Relaxed structures from a DFT study of Mn on Ga's site at the Ga core of the 90° Shockley partial in GaAs (F-43m)

They can include metastable forms and reference structures, such as a clean host or a free molecule. Learned potentials proposed many of the starting structures, and made any amorphous part.

The defect in the dipole's cell (As288Ga287Mn, charge +2, net moment 4 μB), relaxed in r2SCAN:
576
Lattice="19.6274 -19.6999 0.0151 21.968 19.6999 -0.0305 0 0 16.0337" pbc="T T T"
Ga 18.01 -12.711 0.007
As 10.979 -10.27 0.02
As 17.969 -10.25 0.007
Ga 20.29 -9.438 0.004
As 20.316 -6.977 0.006
As 27.198 -6.989 0.002
Ga 22.635 -6.159 0.002
Ga 29.5 -6.193 0.022
Ga 8.603 -6.139 0.013
As 8.528 -3.675 0.014
As 22.747 -3.697 0.001
As 29.556 -3.737 0.013
Ga 3.835 -2.868 0.006
Ga 25.069 -2.867 -0.006
As 35.458 2.826 -0.002
As 21.128 2.873 -0.003
As 14.332 3.049 -0.007
Ga 23.469 3.708 -0.007
Ga 37.772 3.71 -0.019
Ga 16.641 3.773 0.021
As 30.602 6.093 0.029
As 16.71 6.205 0.014
As 23.58 6.162 -0.002
Ga 32.941 6.942 -0.003
Ga 12.147 7.03 0.001
Ga 19.01 7.004 0.004
Ga 25.913 6.971 0
As 12.138 9.449 0.003
As 19.028 9.45 0.004
As 25.948 9.433 -0.004
Ga 14.437 10.232 0.034
Ga 28.275 10.249 0.007
Ga 21.327 10.273 -0.006
As 21.29 12.728 -0.012
As 28.253 12.717 -0.008
Ga 16.693 13.479 -0.009
Ga 23.594 13.549 -0.016
Ga 18.857 16.804 -0.026
Ga 13.844 0.667 0.083
Ga 30.588 3.61 0.083
As 14.406 12.666 0.072
Ga 31.869 -3.01 0.214
As 32.43 -0.622 0.722
As 34.728 -0.61 1.735
Ga 11.215 0.613 1.821
As 12.233 -3.633 1.918
As 28.775 -0.476 1.948
Ga 24.296 0.424 1.929
Ga 39.31 0.435 1.944
As 22.013 19.281 1.936
As 17.007 -16.814 2
Ga 19.314 -15.985 2
As 19.185 -13.533 2.005
As 26.061 -13.504 1.986
Ga 14.477 -12.748 2.012
Ga 21.491 -12.719 2
As 14.464 -10.264 2.007
As 21.443 -10.263 2.004
As 28.309 -10.246 1.996
Ga 30.613 -9.483 2.014
Ga 9.812 -9.419 2.029
Ga 16.797 -9.433 2.012
Ga 23.746 -9.444 2
As 30.602 -7.062 2.014
As 16.825 -6.958 2.014
As 23.764 -6.989 2.004
As 9.82 -6.928 2.017
Ga 19.164 -6.152 2.008
Ga 26.066 -6.175 2.003
Ga 12.17 -6.111 1.97
As 5.041 -3.673 2.02
As 19.272 -3.687 2.009
As 26.152 -3.719 1.999
Ga 35.105 -3.028 2.006
Ga 21.617 -2.864 1.998
Ga 28.457 -2.931 2.013
Ga 7.361 -2.801 2.041
Ga 14.631 -2.828 1.98
As 15.018 -0.372 1.988
As 21.926 -0.413 1.978
Ga 4.711 0.424 2.023
Ga 17.376 0.438 1.99
As 4.271 2.867 1.987
As 17.702 2.88 2.012
As 24.624 2.868 1.986
As 10.961 3.01 1.979
Ga 34.165 3.567 2.004
Ga 20.018 3.706 2.005
Ga 27.003 3.663 1.995
Ga 6.517 3.762 1.96
Ga 13.244 3.827 2.016
As 27.084 6.131 1.998
As 34.107 6.065 1.992
As 13.271 6.246 2.015
As 20.127 6.159 2.006
Ga 29.434 6.928 2.038
Ga 8.71 7.027 1.958
Ga 15.577 7.002 2.021
Ga 22.438 6.99 2.003
As 15.583 9.435 2.031
As 22.474 9.448 2
As 29.459 9.415 2.012
Ga 17.876 10.252 2.009
Ga 24.79 10.27 1.998
As 17.836 12.698 2.005
As 24.767 12.732 1.991
Ga 20.123 13.531 1.992
Ga 27.086 13.563 1.997
As 20.016 15.985 1.977
Ga 22.299 16.821 1.968
Ga 32.889 -6.287 2.119
As 7.121 -0.333 2.122
As 31.711 2.766 2.135
As 32.851 -3.859 2.241
Ga 31.025 0.396 2.45
As 11.807 -0.447 3.886
As 38.105 -0.423 3.893
Ga 27.623 0.402 3.9
Ga 35.713 0.418 3.869
As 20.46 -16.825 4.005
Ga 22.749 -15.995 4.008
As 15.686 -13.54 4.012
As 22.63 -13.546 4.008
Ga 18.01 -12.716 4.009
Ga 24.916 -12.721 4.007
As 10.982 -10.281 4.025
As 17.97 -10.254 4.012
As 24.868 -10.277 4.009
Ga 27.158 -9.471 4.004
Ga 13.306 -9.412 4.014
Ga 20.291 -9.441 4.01
As 20.314 -6.98 4.01
As 27.152 -7.04 4.009
As 13.32 -6.925 4.005
Ga 29.459 -6.323 4.016
Ga 22.632 -6.162 4.008
Ga 15.666 -6.11 4.018
Ga 8.664 -6.042 4.025
As 29.45 -3.911 4.002
As 36.242 -3.758 4.027
As 22.735 -3.702 4.003
As 15.751 -3.631 4.028
As 8.676 -3.53 4.025
Ga 3.791 -2.882 4.005
Ga 25.054 -2.881 3.999
Ga 11.144 -2.846 3.966
Ga 18.132 -2.849 4.015
As 3.474 -0.425 3.964
As 18.425 -0.398 4.04
As 25.315 -0.427 3.972
Ga 1.151 0.421 3.963
Ga 20.805 0.424 4.002
As 28.141 2.822 4.022
As 14.301 2.898 3.999
As 21.138 2.869 4.004
As 35.434 2.858 3.99
As 7.581 3.003 3.994
Ga 16.599 3.711 4.02
Ga 23.478 3.699 3.994
Ga 37.775 3.701 3.97
Ga 9.835 3.865 4.006
As 16.685 6.158 4.02
As 23.591 6.16 4
As 9.846 6.277 3.969
Ga 32.943 6.928 4.006
Ga 12.141 7.04 4.017
Ga 18.988 6.975 4.009
Ga 25.923 6.979 4
As 19.014 9.423 4.008
As 25.966 9.448 3.998
As 12.132 9.462 4.015
Ga 14.441 10.212 4.043
Ga 21.313 10.255 4.003
Ga 28.297 10.281 4.007
As 21.275 12.71 3.996
As 28.3 12.766 3.996
Ga 16.692 13.493 4.016
Ga 23.576 13.531 3.99
As 23.463 15.986 3.977
Ga 18.859 16.824 3.972
Ga 14.079 0.446 4.088
Ga 30.57 3.602 4.13
As 30.596 6.086 4.07
As 14.424 12.638 4.08
Ga 31.66 -3.035 4.243
Ga 8.101 0.619 4.251
As 31.14 -0.634 4.772
Ga 10.287 0.622 5.42
As 28.832 -0.622 5.759
As 34.789 -0.476 5.917
Ga 39.268 0.422 5.914
As 10.948 2.941 5.94
As 21.996 19.286 5.938
As 16.98 -16.823 6.01
Ga 19.293 -15.996 6.013
As 19.173 -13.54 6.018
As 26.05 -13.505 6.027
Ga 14.516 -12.706 6.022
Ga 21.481 -12.725 6.018
As 21.433 -10.269 6.018
As 14.484 -10.236 6.019
As 28.306 -10.241 6.014
Ga 23.737 -9.454 6.018
Ga 30.608 -9.466 6.033
Ga 9.815 -9.422 6.027
Ga 16.813 -9.418 6.017
As 16.836 -6.951 6.017
As 23.749 -7.002 6.016
As 30.601 -7.039 6.04
As 9.822 -6.931 6.025
Ga 26.053 -6.207 6.018
Ga 12.164 -6.086 6.029
Ga 19.173 -6.148 6.015
As 26.112 -3.76 6.013
As 4.991 -3.718 6.003
As 19.282 -3.687 6.014
As 12.214 -3.599 6.047
Ga 28.412 -3.026 5.987
Ga 21.624 -2.865 6.011
Ga 35.082 -2.938 6.014
Ga 7.29 -2.836 6.001
As 6.745 -0.421 6.006
As 21.92 -0.415 6.009
Ga 4.471 0.41 6.014
Ga 24.26 0.434 5.993
As 4.24 2.871 6.004
As 17.695 2.868 6.022
As 24.606 2.875 6.007
Ga 13.228 3.749 6
Ga 20.014 3.694 6.009
Ga 26.968 3.69 5.999
Ga 34.247 3.684 6.033
Ga 6.495 3.758 6.02
As 27.072 6.149 6.011
As 34.163 6.144 6.008
As 13.261 6.188 6.003
As 20.122 6.15 6.011
Ga 8.701 7.029 5.989
Ga 15.559 6.98 6.025
Ga 22.435 6.976 6.004
Ga 29.419 6.956 6.046
As 15.576 9.417 6.042
As 22.467 9.432 6.005
As 29.453 9.431 6.019
Ga 17.872 10.232 6.012
Ga 24.782 10.248 6.001
As 17.84 12.676 6.008
As 24.747 12.707 5.993
Ga 20.119 13.533 5.997
Ga 27.06 13.528 5.991
As 20.008 15.99 5.982
Ga 22.29 16.824 5.977
Ga 32.897 -6.277 6.092
Ga 14.614 -2.789 6.064
Ga 17.3 0.428 6.083
As 31.915 2.822 6.147
As 32.866 -3.846 6.17
As 14.912 -0.336 6.226
Ga 32.557 0.443 6.452
As 10.152 -0.401 7.666
Ga 10.793 -2.788 7.936
As 25.476 -0.424 7.931
Ga 27.879 0.416 7.893
Ga 35.944 0.39 7.876
Ga 9.865 3.792 7.943
As 20.454 -16.827 8.023
Ga 22.746 -15.998 8.027
As 15.69 -13.535 8.027
As 22.637 -13.543 8.026
Ga 18.011 -12.711 8.025
Ga 24.923 -12.701 8.034
As 10.981 -10.271 8.034
As 24.886 -10.253 8.027
As 17.97 -10.249 8.023
Ga 13.307 -9.418 8.029
Ga 20.29 -9.436 8.023
Ga 27.183 -9.439 8.025
As 20.315 -6.974 8.022
As 27.198 -6.991 8.025
As 13.334 -6.935 8.024
Ga 8.586 -6.151 8.023
Ga 22.634 -6.157 8.021
Ga 29.499 -6.192 8.037
Ga 15.682 -6.133 8.03
As 36.232 -3.785 8.002
As 8.495 -3.694 8.009
As 15.785 -3.667 8.041
As 22.745 -3.694 8.016
As 29.556 -3.736 8.028
Ga 3.795 -2.884 8.013
Ga 18.153 -2.868 8.031
Ga 25.067 -2.866 8.011
As 18.473 -0.419 8.044
As 38.247 -0.432 7.957
Ga 1.114 0.414 8.017
Ga 7.863 0.372 7.996
Ga 20.812 0.423 8.015
As 35.459 2.824 8.016
As 7.642 2.856 7.98
As 21.132 2.868 8.017
As 28.179 2.851 7.98
As 14.352 2.992 8.017
Ga 23.468 3.704 8.011
Ga 37.773 3.708 8.001
Ga 16.636 3.758 8.019
As 30.602 6.093 8.043
As 9.843 6.219 7.976
As 16.708 6.192 8.025
As 23.579 6.158 8.013
Ga 32.943 6.941 8.012
Ga 12.134 7.012 7.995
Ga 19.004 6.997 8.015
Ga 25.91 6.966 8.016
As 12.132 9.436 8.006
As 19.021 9.441 8.019
As 25.943 9.425 8.011
Ga 14.43 10.226 8.043
Ga 28.269 10.239 8.022
Ga 21.319 10.264 8.008
As 21.276 12.717 8.003
As 28.239 12.702 8.002
Ga 16.69 13.476 8.005
Ga 23.578 13.534 7.996
As 23.464 15.99 7.983
Ga 18.856 16.804 7.991
As 3.454 -0.429 8.055
Ga 30.588 3.61 8.098
As 14.404 12.662 8.085
Ga 31.869 -3.009 8.23
Ga 13.79 0.625 8.295
As 32.434 -0.622 8.736
Ga 11.541 0.619 9.377
As 34.73 -0.612 9.752
As 12.16 -3.515 9.945
Ga 24.313 0.425 9.948
As 10.999 2.974 9.917
As 17.001 -16.817 10.025
Ga 19.306 -15.986 10.028
As 19.182 -13.534 10.027
As 26.076 -13.55 10.022
Ga 14.476 -12.752 10.032
Ga 21.487 -12.718 10.027
As 14.465 -10.267 10.031
As 21.442 -10.262 10.025
As 28.314 -10.272 10.022
Ga 30.611 -9.489 10.02
Ga 9.815 -9.417 10.039
Ga 16.799 -9.439 10.031
Ga 23.745 -9.44 10.028
As 30.601 -7.066 10.026
As 16.831 -6.968 10.036
As 23.764 -6.986 10.024
As 9.818 -6.927 10.023
Ga 19.168 -6.159 10.031
Ga 26.067 -6.175 10.023
Ga 12.147 -6.027 9.992
As 4.993 -3.71 10.022
As 19.285 -3.695 10.036
As 26.154 -3.718 10.016
Ga 35.106 -3.03 10.022
Ga 7.304 -2.871 10.033
Ga 21.627 -2.865 10.021
Ga 28.459 -2.932 10.029
Ga 14.605 -2.82 10.031
As 28.776 -0.476 9.961
As 21.952 -0.415 9.998
Ga 39.297 0.432 9.984
As 4.284 2.865 10.014
As 17.704 2.882 10.027
As 24.629 2.869 10.004
Ga 34.164 3.566 10.021
Ga 6.563 3.699 9.994
Ga 20.019 3.706 10.021
Ga 27.007 3.664 10.012
Ga 13.223 3.885 9.959
As 27.085 6.13 10.015
As 34.106 6.065 10.009
As 20.125 6.158 10.019
As 13.277 6.289 10.016
Ga 8.723 6.992 9.997
Ga 15.584 7.021 10.021
Ga 22.436 6.985 10.017
As 15.587 9.449 10.042
As 22.467 9.44 10.015
As 29.459 9.413 10.027
Ga 17.879 10.259 10.023
Ga 24.781 10.256 10.013
As 17.836 12.703 10.022
As 24.747 12.714 10.004
Ga 20.123 13.532 10.01
Ga 27.062 13.532 10.005
As 20.013 15.984 9.996
Ga 22.294 16.817 9.992
As 21.993 19.276 9.998
Ga 32.888 -6.29 10.132
As 6.986 -0.418 10.102
As 15.079 -0.385 10.105
Ga 4.62 0.415 10.051
Ga 17.421 0.435 10.073
Ga 29.436 6.928 10.054
As 31.71 2.767 10.151
As 32.851 -3.861 10.256
Ga 31.026 0.395 10.463
As 10.886 -0.234 11.741
Ga 10.933 -2.706 11.944
As 38.093 -0.425 11.925
Ga 27.632 0.403 11.918
Ga 35.704 0.416 11.891
As 20.472 -16.824 12.028
Ga 22.766 -16 12.028
As 22.638 -13.55 12.029
As 15.684 -13.545 12.03
Ga 18.007 -12.72 12.029
Ga 24.931 -12.736 12.024
As 10.978 -10.278 12.04
As 17.971 -10.26 12.031
As 24.875 -10.288 12.027
Ga 27.165 -9.48 12.023
Ga 13.296 -9.398 12.023
Ga 20.291 -9.445 12.029
As 20.32 -6.986 12.029
As 27.155 -7.047 12.026
As 13.307 -6.901 12.007
Ga 29.462 -6.328 12.031
Ga 22.635 -6.16 12.026
Ga 8.63 -6.103 12.029
Ga 15.666 -6.128 12.036
As 29.451 -3.915 12.018
As 36.241 -3.757 12.046
As 15.751 -3.656 12.044
As 22.745 -3.703 12.022
As 8.593 -3.625 12.017
Ga 3.8 -2.894 12.029
Ga 18.137 -2.863 12.038
Ga 25.062 -2.878 12.017
As 3.501 -0.435 12.035
As 25.328 -0.425 11.991
Ga 1.168 0.423 12.014
Ga 20.861 0.427 12.031
Ga 8.317 0.473 11.99
Ga 14.041 0.625 12.041
As 28.144 2.823 12.04
As 7.726 2.883 11.996
As 21.143 2.874 12.021
As 35.428 2.857 12.009
As 14.281 3.04 12.004
Ga 23.483 3.701 12.012
Ga 37.769 3.698 11.991
Ga 9.972 3.761 11.997
Ga 16.613 3.756 12.012
As 9.883 6.2 11.994
As 16.694 6.195 12.029
As 23.588 6.159 12.017
Ga 32.942 6.93 12.022
Ga 19 6.991 12.021
Ga 25.92 6.972 12.017
Ga 12.142 7.06 12.019
As 19.02 9.437 12.023
As 25.956 9.437 12.014
As 12.131 9.477 12.027
Ga 21.319 10.262 12.02
Ga 28.284 10.26 12.023
As 21.278 12.715 12.014
As 28.272 12.735 12.008
Ga 16.693 13.495 12.034
Ga 23.58 13.532 12.009
As 23.468 15.986 11.998
Ga 18.859 16.823 11.993
As 18.498 -0.415 12.07
Ga 30.57 3.604 12.147
As 30.596 6.088 12.087
Ga 14.444 10.217 12.056
As 14.424 12.642 12.096
Ga 31.661 -3.038 12.26
As 31.141 -0.636 12.786
As 28.837 -0.624 13.778
As 34.78 -0.477 13.936
Ga 39.271 0.424 13.938
As 16.982 -16.822 14.027
Ga 19.298 -15.996 14.028
As 19.173 -13.541 14.035
As 26.087 -13.544 14.022
Ga 14.512 -12.707 14.034
Ga 21.482 -12.727 14.032
As 21.435 -10.271 14.034
As 28.318 -10.262 14.027
As 14.482 -10.237 14.023
Ga 23.738 -9.453 14.026
Ga 9.813 -9.423 14.047
Ga 16.812 -9.428 14.033
As 16.841 -6.965 14.029
As 23.752 -7.001 14.031
As 9.813 -6.934 14.038
Ga 19.176 -6.159 14.031
Ga 26.055 -6.205 14.03
Ga 12.141 -6.054 14.015
As 26.116 -3.759 14.029
As 5.019 -3.701 14.03
As 19.294 -3.7 14.028
As 12.132 -3.547 13.994
Ga 28.415 -3.027 14.004
Ga 7.337 -2.861 14.019
Ga 21.635 -2.869 14.027
Ga 35.08 -2.939 14.032
Ga 14.548 -2.843 14.039
As 7.068 -0.4 13.966
As 21.951 -0.419 14.035
Ga 4.679 0.421 13.992
Ga 24.282 0.436 14.016
Mn 11.907 0.487 14.034
Ga 17.357 0.487 14.04
As 4.303 2.866 14.005
As 11.046 2.881 13.997
As 17.684 2.914 14.03
As 24.61 2.878 14.025
Ga 6.578 3.704 14
Ga 20.024 3.711 14.023
Ga 26.972 3.691 14.017
Ga 13.215 3.89 14.029
As 34.159 6.145 14.025
As 20.124 6.165 14.028
As 27.073 6.15 14.029
As 13.288 6.292 14.022
Ga 8.734 7.001 13.993
Ga 15.593 7.023 14.043
Ga 22.441 6.984 14.022
As 22.472 9.441 14.023
As 29.451 9.431 14.036
Ga 17.887 10.252 14.03
Ga 24.789 10.257 14.02
As 17.849 12.691 14.027
As 24.759 12.718 14.013
Ga 20.129 13.542 14.017
Ga 27.076 13.537 14.012
As 20.019 15.997 14.002
Ga 22.304 16.828 14
As 22.004 19.286 13.97
Ga 30.612 -9.468 14.054
As 30.601 -7.042 14.059
Ga 32.898 -6.279 14.111
As 14.868 -0.362 14.115
Ga 34.243 3.685 14.051
Ga 29.419 6.956 14.065
As 15.592 9.45 14.061
As 32.865 -3.847 14.188
As 31.912 2.822 14.165
Ga 32.551 0.442 14.47
As 10.432 -0.407 15.863
Ga 27.883 0.415 15.913
Ga 35.938 0.392 15.891
Ga 9.935 3.793 15.949
As 20.475 -16.825 16.026
Ga 22.769 -16.004 16.024
As 15.688 -13.532 16.04
As 22.647 -13.547 16.029
Ga 24.931 -12.703 16.013
As 24.89 -10.254 16.026
Ga 13.307 -9.422 16.028
Ga 27.186 -9.436 16.026
As 13.331 -6.942 16.002
Ga 15.678 -6.141 16.03
As 36.232 -3.783 16.02
As 15.775 -3.67 16.015
Ga 18.146 -2.873 16.022
Ga 10.859 -2.841 16.026
As 3.58 -0.405 16.027
As 18.455 -0.419 16.022
As 25.482 -0.425 15.956
As 38.238 -0.433 15.97
Ga 1.193 0.421 16.006
Ga 20.809 0.428 16.012
Ga 8.052 0.454 16.024
As 7.691 2.898 16.017
As 28.18 2.851 15.998
As 9.866 6.22 16.002
As 23.494 16.007 16.005
